Relaxed point defects in Ca2V2O7 (P-1)

Each is one defect in a periodic cell, named by the atoms that it adds and removes. Nearby atoms may have rearranged, and its site needn't be the most stable one. Unless it was free, the lattice is the bulk crystal's, which may come from another functional.

One O vacancy (Ca12O41V12), loosely relaxed in r2SCAN:
65
Lattice="2.2141 -6.7658 6.3031 -2.6831 7.0051 6.2994 -7.5437 -6.8886 -0.0021" pbc="T T T"
O -0.911 -1.193 0.594
O -2.461 -3.457 0.915
Ca -4.843 -3.748 1.5
V -1.576 -2.225 1.762
V -5.01 -7.185 2.147
O -6.547 -6.169 2.325
O -6.887 -3.085 2.474
O -0.27 -2.996 2.551
O -2.662 -1.331 2.874
O -1.975 -5.45 3.546
O -1.052 1.458 3.546
O -4.265 -3.736 3.81
O -5.414 -7.488 3.948
V -6.958 -6.487 4.118
V -6.131 0.476 4.089
V -2.969 -4.508 4.623
V -2.067 2.382 4.624
O -6.837 -0.923 4.737
O -1.221 -7.71 4.798
Ca -6.318 -3.112 4.798
Ca 0.379 -3.006 4.827
O -0.366 -0.832 4.767
Ca -3.486 -7.894 5.232
O 0.171 -5.311 5.243
Ca -9.21 -0.998 5.213
Ca -2.603 -0.997 5.243
O -5.396 1.525 5.174
O -6.477 -5.378 5.263
O -8.66 -3.303 5.445
O -2.016 -3.297 5.432
O -3.603 -5.549 5.804
O -2.677 1.333 5.811
O -4.407 -1.137 6.736
O -5.31 -8.009 6.779
O -6.023 -3.365 7.187
O 0.623 -3.332 7.181
O -2.458 -8.244 7.345
O -8.198 -1.331 7.346
Ca -5.398 -5.667 7.379
Ca 1.267 -5.608 7.385
O -1.51 -1.325 7.372
Ca -4.512 1.227 7.359
O -6.785 1.054 7.742
O -7.665 -5.819 7.826
O -0.97 -5.783 7.829
Ca -8.446 -3.64 7.816
Ca -1.746 -3.646 7.812
V -5.938 -9.033 7.978
V -5.049 -2.149 7.953
V -1.949 -7.042 8.415
V -1.03 -0.184 8.492
O -3.472 -6.08 8.619
O -2.588 0.818 8.637
O -3.775 -2.91 8.8
O -6.029 -1.179 9.02
O -6.906 -8.074 9.073
O -5.54 -5.334 9.835
O -7.827 -3.598 10.107
O -1.124 -3.579 10.121
O -1.422 -0.451 10.296
V -2.987 0.543 10.435
V -6.539 -4.383 10.913
Ca -3.161 -2.903 11.123
O -5.553 -3.202 11.708
O -7.164 -5.43 12.093

One interstitial H atom (Ca12HO42V12, charge +1), loosely relaxed in r2SCAN:
67
Lattice="2.2141 -6.7658 6.3031 -2.6831 7.0051 6.2994 -7.5437 -6.8886 -0.0021" pbc="T T T"
O -0.865 -1.209 0.527
O -2.463 -3.458 0.882
Ca -4.847 -3.72 1.526
V -1.509 -2.256 1.703
V -5.075 -7.321 2.251
O -6.456 -6.11 2.34
O -6.853 -3 2.529
O -0.238 -3.043 2.519
O -2.501 -1.326 2.799
O -1.969 -5.428 3.5
O -1.047 1.46 3.516
O -4.242 -3.739 3.796
O -5.53 -7.634 3.949
O -4.591 -0.623 3.987
V -7.032 -6.398 4.119
V -6.09 0.433 4.132
V -2.947 -4.498 4.609
V -2.07 2.4 4.611
O -1.263 -7.653 4.774
Ca -6.243 -2.944 4.816
Ca 0.415 -2.944 4.812
O -7.05 -0.746 4.885
O -0.366 -0.746 4.851
Ca -3.514 -7.881 5.247
O -6.423 -5.31 5.209
O 0.176 -5.291 5.242
Ca -9.335 -1.041 5.217
Ca -2.632 -1.016 5.238
O -5.616 1.582 5.251
O -2.897 -10.181 5.425
O -8.652 -3.304 5.427
O -1.994 -3.294 5.422
O -3.578 -5.548 5.787
O -2.685 1.361 5.802
H -6.947 0.906 6.63
O -5.296 -7.968 6.822
O -4.428 -1.086 6.798
O -6.03 -3.315 7.186
O 0.674 -3.336 7.185
O -2.399 -8.195 7.361
Ca -5.36 -5.615 7.375
Ca 1.3 -5.625 7.35
O -1.57 -1.341 7.391
Ca -4.433 1.286 7.401
O -8.318 -1.435 7.499
O -6.787 0.994 7.593
O -7.608 -5.911 7.751
O -0.962 -5.84 7.833
Ca -8.507 -3.812 7.812
Ca -1.747 -3.664 7.796
V -5.928 -9.014 8
V -5.063 -2.12 7.98
V -1.911 -7.068 8.489
V -1.019 -0.21 8.479
O -3.435 -6.027 8.645
O -2.493 0.931 8.64
O -3.789 -2.894 8.8
O -6.065 -1.111 9.041
O -6.947 -8.107 9.092
O -5.514 -5.308 9.823
O -7.824 -3.656 10.087
O -1.146 -3.597 10.118
O -1.485 -0.491 10.274
V -2.986 0.58 10.421
V -6.523 -4.392 10.908
Ca -3.183 -2.834 11.112
O -7.1 -5.466 12.1

One interstitial H atom (Ca12HO42V12, charge -1), loosely relaxed in r2SCAN:
67
Lattice="2.2141 -6.7658 6.3031 -2.6831 7.0051 6.2994 -7.5437 -6.8886 -0.0021" pbc="T T T"
O -0.846 -1.23 0.471
Ca -4.853 -3.82 1.465
V -1.474 -2.278 1.66
V -5.005 -7.221 2.152
O -6.567 -6.21 2.301
V -4.211 -0.444 2.307
O -0.178 -3.076 2.448
O -6.896 -3.125 2.458
H -2.343 0.979 2.607
O -2.433 -1.372 2.775
O -1.971 -5.458 3.503
O -1.14 1.421 3.524
O -4.259 -3.8 3.754
O -5.406 -7.45 3.965
V -5.993 0.37 4.001
V -6.953 -6.454 4.109
O -4.572 -0.85 4.075
O -7.125 -0.832 4.5
V -2.97 -4.536 4.586
V -2.06 2.406 4.656
O -1.247 -7.737 4.783
Ca 0.341 -3.016 4.764
Ca -6.203 -2.895 4.764
O -0.338 -0.814 4.79
O -5.504 1.532 5.139
O -6.486 -5.271 5.189
O 0.118 -5.325 5.23
Ca -9.261 -1.039 5.17
Ca -3.505 -7.924 5.256
Ca -2.589 -1.021 5.26
O -8.606 -3.308 5.436
O -2.029 -3.323 5.413
O -3.582 -5.589 5.771
O -2.68 1.351 5.829
O -5.305 -7.99 6.807
O -4.416 -1.092 6.814
O 0.655 -3.371 7.106
O -5.976 -3.349 7.149
Ca 1.369 -5.641 7.206
O -5.144 3.531 7.158
O -8.163 -1.359 7.331
Ca -4.52 1.244 7.31
O -2.511 -8.289 7.449
Ca -5.373 -5.646 7.36
O -1.554 -1.406 7.36
O -7.668 -5.882 7.768
Ca -8.353 -3.669 7.795
Ca -1.785 -3.738 7.805
O -6.762 1.02 7.77
V -5.945 -9.071 7.953
V -5.039 -2.144 7.987
O -0.796 -5.796 8.141
V -1.055 -0.234 8.448
O -3.356 -5.888 8.564
O -2.618 0.758 8.6
O -3.744 -2.895 8.801
O -6.986 -8.18 9.023
O -6.055 -1.234 9.069
O -5.581 -5.213 9.741
O -7.853 -3.582 10.11
O -1.116 -3.563 10.153
O -1.436 -0.439 10.266
V -3.011 0.515 10.405
V -6.531 -4.373 10.872
Ca -3.213 -2.951 11.099
O -5.56 -3.188 11.717
O -7.112 -5.484 12.035

One interstitial H atom (Ca12HO42V12, atomic moments summing to 0.9 μB), loosely relaxed in r2SCAN:
67
Lattice="2.2141 -6.7658 6.3031 -2.6831 7.0051 6.2994 -7.5437 -6.8886 -0.0021" pbc="T T T"
O -0.88 -1.205 0.527
O -2.464 -3.462 0.869
Ca -4.865 -3.764 1.529
V -1.515 -2.263 1.696
V -5.066 -7.352 2.224
O -6.482 -6.062 2.378
O -0.246 -3.057 2.512
O -6.853 -2.992 2.533
O -2.528 -1.343 2.779
O -1.961 -5.429 3.517
O -1.122 1.485 3.523
O -4.246 -3.745 3.801
O -5.497 -7.615 4.037
O -4.582 -0.611 3.974
V -6.932 -6.453 4.107
V -6.093 0.428 4.117
V -2.945 -4.492 4.615
V -2.092 2.403 4.613
O -0.425 -0.766 4.728
O -1.233 -7.65 4.811
Ca -6.276 -2.977 4.829
Ca 0.433 -2.902 4.805
O -7.039 -0.755 4.876
Ca -3.498 -7.884 5.238
O -6.45 -5.301 5.217
O 0.185 -5.271 5.245
Ca -2.63 -0.984 5.233
O -5.609 1.584 5.222
Ca -9.318 -1.038 5.253
O -2.903 -10.187 5.423
O -8.649 -3.297 5.417
O -1.996 -3.284 5.424
O -3.571 -5.542 5.795
O -2.703 1.365 5.82
H -6.927 0.912 6.635
O -5.3 -7.964 6.832
O -4.411 -1.085 6.8
O -6.017 -3.327 7.187
O 0.674 -3.328 7.189
O -2.419 -8.221 7.357
Ca -5.37 -5.61 7.357
Ca 1.299 -5.62 7.397
O -1.539 -1.335 7.389
Ca -4.451 1.267 7.401
O -8.316 -1.464 7.454
O -6.764 1.034 7.587
O -7.613 -5.893 7.772
O -0.988 -5.851 7.801
Ca -8.488 -3.773 7.787
Ca -1.734 -3.654 7.801
V -5.929 -9.008 8.011
V -5.045 -2.125 7.986
V -1.924 -7.083 8.471
V -1.018 -0.2 8.491
O -3.46 -6.054 8.625
O -2.51 0.905 8.646
O -3.759 -2.905 8.799
O -6.94 -8.097 9.104
O -6.007 -1.155 9.066
O -5.524 -5.315 9.824
O -7.828 -3.654 10.079
O -1.171 -3.578 10.114
O -1.459 -0.465 10.292
V -2.975 0.587 10.438
V -6.533 -4.393 10.904
Ca -3.187 -2.845 11.104
O -7.126 -5.453 12.099

One O vacancy (Ca12O41V12, charge +2), loosely relaxed in HSE06:
65
Lattice="2.2141 -6.7658 6.3031 -2.6831 7.0051 6.2994 -7.5437 -6.8886 -0.0021" pbc="T T T"
O -0.912 -1.223 0.591
Ca -4.878 -3.811 1.522
V -1.508 -2.294 1.72
V -5.011 -7.184 2.129
O -6.531 -6.098 2.306
O -0.244 -3.051 2.501
O -6.836 -2.976 2.495
O -2.632 -1.333 2.838
O -1.123 1.458 3.497
O -2.005 -5.429 3.588
O -4.253 -3.7 3.847
O -5.408 -7.416 3.922
V -6.97 -6.453 4.062
O -0.356 -0.828 4.641
V -2.112 2.366 4.593
O -1.217 -7.692 4.75
V -2.979 -4.479 4.664
Ca -6.357 -3.079 4.804
Ca 0.372 -2.993 4.832
O -6.955 -0.807 4.989
Ca -3.494 -7.832 5.139
O -6.558 -5.351 5.22
O 0.188 -5.313 5.216
Ca -9.33 -1.056 5.24
Ca -2.512 -0.993 5.337
O -5.578 1.547 5.255
O -2.934 -10.187 5.404
O -8.718 -3.324 5.418
O -1.996 -3.279 5.423
O -2.75 1.307 5.74
O -3.595 -5.486 5.877
O -4.405 -1.168 6.697
O -5.255 -7.949 6.812
O -2.32 -8.223 7.187
O -6.035 -3.352 7.157
O 0.696 -3.298 7.185
O -5.097 3.537 7.186
Ca -5.467 -5.643 7.272
Ca 1.287 -5.57 7.364
O -8.271 -1.314 7.384
O -1.446 -1.281 7.382
Ca -4.518 1.193 7.396
O -1.077 -5.825 7.636
O -6.796 1.037 7.716
Ca -8.421 -3.631 7.776
Ca -1.674 -3.55 7.785
O -7.651 -5.785 7.896
V -5.043 -2.162 7.911
V -5.896 -8.978 7.983
V -1.705 -7.195 8.296
V -1.022 -0.15 8.512
O -2.588 0.83 8.636
O -3.787 -2.967 8.735
O -6.027 -1.192 8.962
O -6.866 -8.046 9.077
O -3.09 -6.715 9.272
O -5.506 -5.296 9.789
O -7.831 -3.552 10.11
O -1.171 -3.624 10.09
O -1.444 -0.452 10.272
V -3.006 0.571 10.419
V -4.178 -6.217 10.545
V -6.58 -4.329 10.901
Ca -3.17 -2.859 11.065
O -7.17 -5.393 12.039

One O vacancy (Ca12O41V12, charge +1, atomic moments summing to 0.9 μB), loosely relaxed in HSE06:
65
Lattice="2.2141 -6.7658 6.3031 -2.6831 7.0051 6.2994 -7.5437 -6.8886 -0.0021" pbc="T T T"
O -0.906 -1.203 0.555
Ca -4.833 -3.719 1.516
V -1.5 -2.27 1.706
V -5.037 -7.181 2.155
O -6.592 -6.166 2.316
O -6.859 -2.999 2.482
O -0.215 -3.021 2.493
O -2.556 -1.359 2.817
O -1.12 1.459 3.532
O -2.024 -5.436 3.597
O -5.418 -7.452 3.936
O -4.261 -3.694 3.865
V -6.986 -6.469 4.082
V -6.36 0.52 4.244
V -2.134 2.358 4.603
V -2.985 -4.478 4.672
O -0.355 -0.827 4.713
O -1.207 -7.698 4.755
Ca -6.37 -3.075 4.786
Ca 0.364 -3.008 4.785
O -7 -0.846 4.941
Ca -3.479 -7.838 5.183
O -6.532 -5.35 5.209
O 0.204 -5.317 5.182
Ca -9.342 -1.069 5.232
Ca -2.575 -1.004 5.229
O -5.667 1.561 5.325
O -8.732 -3.341 5.44
O -1.999 -3.277 5.42
O -2.79 1.293 5.729
O -3.601 -5.483 5.889
O -4.424 -1.157 6.677
O -5.258 -7.907 6.831
O -6.042 -3.347 7.15
O 0.712 -3.271 7.124
O -2.415 -8.285 7.187
O -5.088 3.535 7.183
Ca -5.464 -5.622 7.286
O -1.499 -1.251 7.336
Ca 1.262 -5.566 7.354
O -8.243 -1.306 7.374
Ca -4.553 1.203 7.39
O -1.001 -5.677 7.673
Ca -8.429 -3.613 7.776
Ca -1.655 -3.531 7.79
O -6.827 1.074 7.802
O -7.67 -5.782 7.858
V -5.046 -2.153 7.9
V -5.9 -8.971 7.965
V -1.681 -7.142 8.181
V -1.047 -0.144 8.474
O -2.613 0.838 8.62
O -3.786 -2.943 8.724
O -6.912 -8.071 9.044
O -6.014 -1.19 8.961
O -2.973 -6.702 9.418
O -5.475 -5.314 9.741
O -7.833 -3.603 10.073
O -1.181 -3.599 10.113
O -1.447 -0.455 10.238
V -3.002 0.561 10.402
V -6.567 -4.369 10.858
Ca -3.2 -2.89 11.082
O -5.634 -3.2 11.656
O -7.155 -5.427 12.004

One O vacancy (Ca12O41V12), loosely relaxed in HSE06:
65
Lattice="2.2141 -6.7658 6.3031 -2.6831 7.0051 6.2994 -7.5437 -6.8886 -0.0021" pbc="T T T"
O -0.924 -1.199 0.61
O -2.449 -3.447 0.909
Ca -4.834 -3.731 1.511
V -1.584 -2.222 1.764
V -5.011 -7.183 2.146
O -6.551 -6.178 2.336
O -6.896 -3.076 2.458
O -0.285 -2.984 2.543
O -2.669 -1.333 2.866
O -1.979 -5.44 3.568
O -1.049 1.466 3.569
O -4.261 -3.742 3.826
O -5.408 -7.481 3.939
V -6.954 -6.493 4.12
V -6.116 0.456 4.082
V -2.975 -4.507 4.634
V -2.064 2.381 4.633
O -6.819 -0.935 4.717
O -0.352 -0.834 4.748
O -1.212 -7.714 4.779
Ca -6.329 -3.124 4.789
Ca 0.368 -3.018 4.821
Ca -3.483 -7.893 5.228
O 0.164 -5.33 5.233
Ca -9.202 -0.994 5.201
Ca -2.587 -1.002 5.241
O -5.396 1.5 5.163
O -6.483 -5.396 5.256
O -2.029 -3.303 5.441
O -8.672 -3.305 5.453
O -3.605 -5.542 5.799
O -2.673 1.335 5.802
O -4.401 -1.143 6.736
O -5.315 -8.014 6.784
O -6.005 -3.357 7.18
O 0.639 -3.327 7.171
O -2.462 -8.227 7.353
Ca -5.404 -5.667 7.385
Ca 1.257 -5.61 7.397
O -8.195 -1.312 7.355
O -1.502 -1.304 7.383
Ca -4.518 1.228 7.365
O -7.676 -5.814 7.843
O -0.983 -5.774 7.847
Ca -8.436 -3.625 7.825
Ca -1.731 -3.633 7.818
O -6.795 1.056 7.765
V -5.041 -2.144 7.94
V -5.938 -9.03 7.969
V -1.961 -7.029 8.405
V -1.031 -0.175 8.491
O -3.48 -6.077 8.619
O -2.595 0.813 8.648
O -3.777 -2.9 8.782
O -6.026 -1.187 8.997
O -6.908 -8.079 9.052
O -5.534 -5.329 9.85
O -7.817 -3.614 10.122
O -1.114 -3.59 10.135
O -1.419 -0.442 10.284
V -2.989 0.537 10.437
V -6.535 -4.393 10.919
Ca -3.173 -2.922 11.112
O -5.569 -3.21 11.714
O -7.162 -5.425 12.09

One interstitial He atom (Ca12HeO42V12), relaxed in r2SCAN with the lattice free:
67
Lattice="2.1976 -6.7693 6.3103 -2.6728 7.0425 6.3457 -12.9053 7.155 12.6741" pbc="T T T"
O -1.094 1.445 3.585
V -2.077 2.373 4.671
Ca 0.403 -3.019 4.835
O -0.333 -0.817 4.851
O -2.735 1.33 5.823
O -3.519 5.761 6.798
O 0.733 -3.35 7.238
O -5.085 3.535 7.233
Ca 1.216 -5.72 7.329
O -1.535 -1.29 7.378
Ca -4.576 1.201 7.397
V -4.13 4.763 8.017
V -1.078 -0.148 8.484
O -2.632 0.837 8.651
O -2.848 4.036 8.863
O -5.131 5.707 9.062
O -4.67 1.609 9.892
O -1.148 -3.593 10.173
O -6.897 3.354 10.237
O -1.487 -0.463 10.274
O -7.203 6.498 10.284
V -3.014 0.556 10.452
V -8.771 7.494 10.468
V -5.626 2.527 11.013
O -3.937 -0.673 11.121
O -9.681 6.266 11.14
Ca -3.188 -2.874 11.152
Ca -8.948 4.046 11.215
O -2.518 1.695 11.551
Ca -5.292 6.024 11.559
O -8.278 8.61 11.587
O -4.65 3.712 11.827
O -6.277 1.467 12.148
O -7.106 5.902 13.124
O -8.675 3.676 13.572
O -5.071 -1.12 13.69
Ca -8.104 1.375 13.703
O -10.814 5.712 13.707
O -3.677 1.251 14.185
Ca -4.366 3.457 14.209
O -9.554 8.163 14.218
V -7.717 4.901 14.344
Ca -10.03 10.459 14.293
V -4.636 0.026 14.809
V -10.416 6.86 14.835
O -6.162 0.999 14.958
O -12.04 7.704 14.997
O -6.424 4.178 15.178
O -12.172 11.206 15.288
O -8.697 5.875 15.393
O -8.167 1.769 16.166
O -10.471 3.449 16.468
O -10.77 6.588 16.643
V -12.342 7.561 16.821
V -9.21 2.629 17.265
Ca -8.87 6.148 17.905
O -11.835 8.736 17.88
Ca -14.643 13.006 17.883
O -8.297 3.803 18.169
O -14.014 10.723 18.154
O -9.904 1.488 18.286
O -10.659 6.083 19.504
He -9.774 2.851 20.001
O -13.052 8.244 20.514
Ca -13.742 10.452 20.527
V -11.273 5.068 20.708
O -12.315 5.994 21.743
